Relaxed crystal structures

NaCdAs (P4/nmm), relaxed in r2SCAN+rVV10:
{"group": "P4/nmm", "origin": 2, "cell": {"a": 4.379, "c": 7.251}, "sites": [["Cd", "2a", 0.75, 0.25, 0], ["As", "2c", 0.25, 0.25, 0.236], ["Na", "2c", 0.25, 0.25, 0.645]]}

BaCd2As2 (P63/mmc), relaxed in r2SCAN+rVV10:
{"group": "P6_3/mmc", "cell": {"a": 4.493, "c": 15.584}, "sites": [["Ba", "2b", 0, 0, 0.25], ["Cd", "4f", "1/3", "2/3", 0.5629], ["As", "4f", "1/3", "2/3", 0.1173]]}

BaCd2As2 (P-3m1), relaxed in r2SCAN+rVV10:
{"group": "P-3m1", "cell": {"a": 4.501, "c": 23.287}, "sites": [["Ba", "1a", 0, 0, 0], ["Ba", "2c", 0, 0, 0.3328], ["Cd", "2d", "1/3", "2/3", 0.2079], ["Cd", "2d", "1/3", "2/3", 0.8768], ["Cd", "2d", "1/3", "2/3", 0.4579], ["As", "2d", "1/3", "2/3", 0.0872], ["As", "2d", "1/3", "2/3", 0.756], ["As", "2d", "1/3", "2/3", 0.5785]]}

RaCd2As2 (P-3m1), relaxed in r2SCAN+rVV10:
{"group": "P-3m1", "cell": {"a": 4.535, "c": 23.842}, "sites": [["Ra", "1a", 0, 0, 0], ["Ra", "2c", 0, 0, 0.333], ["Cd", "2d", "1/3", "2/3", 0.2077], ["Cd", "2d", "1/3", "2/3", 0.8756], ["Cd", "2d", "1/3", "2/3", 0.4585], ["As", "2d", "1/3", "2/3", 0.0899], ["As", "2d", "1/3", "2/3", 0.7578], ["As", "2d", "1/3", "2/3", 0.5761]]}

BaCd2As2 (P-3m1), relaxed in r2SCAN:
{"group": "P-3m1", "cell": {"a": 4.528, "c": 23.421}, "sites": [["Ba", "1a", 0, 0, 0], ["Ba", "2c", 0, 0, 0.3328], ["Cd", "2d", "1/3", "2/3", 0.208], ["Cd", "2d", "1/3", "2/3", 0.8768], ["Cd", "2d", "1/3", "2/3", 0.4578], ["As", "2d", "1/3", "2/3", 0.0875], ["As", "2d", "1/3", "2/3", 0.7562], ["As", "2d", "1/3", "2/3", 0.5782]]}
